Relaxed surfaces of NiB (Cmcm)

Miller indices refer to the conventional cell with roughly a = 2.9 Å, b = 7.4 Å, c = 3.0 Å. A slab's termination, or an adsorbate's site, needn't be the most stable one. Unless it was free, the lattice is the bulk crystal's, which may come from another functional.

A (111) slab with S added as an adsorbate (B24Ni24S), relaxed in r2SCAN with the first 24 atoms held:
49
Lattice="-5.0157 4.0156 0 -6.7868 -4.0156 0 0 0 20.7071" pbc="T T F"
B -10.798 -0.214 5.808
B -6.864 -0.214 5.808
B -2.93 -0.214 5.808
Ni -5.837 -2.151 5.988
Ni -6.919 1.865 5.988
Ni -2.984 1.865 5.988
B -7.825 -1.601 6.283
B -3.891 -1.601 6.283
Ni -8.88 0.243 6.283
Ni -4.946 0.243 6.283
Ni -1.012 0.243 6.283
B -4.972 2.415 6.283
B -6.901 -2.431 7.676
B -7.982 1.585 7.676
B -4.048 1.585 7.676
Ni -10.82 -0.294 7.918
Ni -6.886 -0.294 7.918
Ni -2.951 -0.294 7.918
Ni -8.857 -1.906 8.346
Ni -4.923 -1.906 8.346
Ni -6.004 2.11 8.346
B -8.873 0.236 8.455
B -4.939 0.236 8.455
B -1.005 0.236 8.455
B -4.021 -0.598 9.748
B -5.088 3.414 9.739
B -7.934 -0.59 9.77
Ni -6.877 -2.472 9.892
Ni -7.965 1.534 9.866
Ni -4.035 1.533 9.857
Ni -2.06 -0.073 10.246
Ni -9.931 -0.08 10.281
Ni -6.002 -0.073 10.364
B -8.839 -1.947 10.519
B -4.922 -1.947 10.512
B -5.985 2.065 10.509
B -7.93 -2.811 11.848
Ni -3.976 -0.598 11.859
B -9.003 1.249 11.854
B -5.06 1.27 11.895
Ni -5.089 3.409 11.907
Ni -7.99 -0.638 11.981
Ni -7.064 1.837 12.181
Ni -3.123 1.788 12.201
Ni -5.962 -2.275 12.277
B -9.978 -0.137 12.396
B -2.096 -0.142 12.382
B -5.897 -0.004 12.631
S -6.752 -0.903 13.898

A (111) slab with S added as an adsorbate (B24Ni24S), relaxed in HSE06+D4 with the first 24 atoms held:
49
Lattice="-5.0157 4.0156 0 -6.7868 -4.0156 0 0 0 20.7071" pbc="T T F"
B -10.798 -0.214 5.808
B -6.864 -0.214 5.808
B -2.93 -0.214 5.808
Ni -5.837 -2.151 5.988
Ni -6.919 1.865 5.988
Ni -2.984 1.865 5.988
B -7.825 -1.601 6.283
B -3.891 -1.601 6.283
Ni -8.88 0.243 6.283
Ni -4.946 0.243 6.283
Ni -1.012 0.243 6.283
B -4.972 2.415 6.283
B -6.901 -2.431 7.676
B -7.982 1.585 7.676
B -4.048 1.585 7.676
Ni -10.82 -0.294 7.918
Ni -6.886 -0.294 7.918
Ni -2.951 -0.294 7.918
Ni -8.857 -1.906 8.346
Ni -4.923 -1.906 8.346
Ni -6.004 2.11 8.346
B -8.873 0.236 8.455
B -4.939 0.236 8.455
B -1.005 0.236 8.455
B -7.936 -0.592 9.744
B -4.007 -0.6 9.711
B -5.092 3.405 9.708
Ni -7.946 1.524 9.837
Ni -4.015 1.533 9.82
Ni -6.86 -2.483 9.852
Ni -9.932 -0.084 10.238
Ni -2.059 -0.088 10.198
Ni -5.98 -0.091 10.307
B -8.819 -1.969 10.479
B -4.895 -1.958 10.451
B -5.959 2.055 10.482
B -8.951 1.216 11.746
B -7.868 -2.857 11.756
Ni -3.915 -0.65 11.805
B -4.996 1.224 11.778
Ni -7.953 -0.684 11.895
Ni -5.034 3.372 11.868
Ni -3.069 1.725 12.146
Ni -7.015 1.761 12.141
Ni -5.896 -2.311 12.215
B -9.918 -0.187 12.306
B -2.034 -0.203 12.283
B -5.795 -0.051 12.54
S -6.732 -0.908 13.764
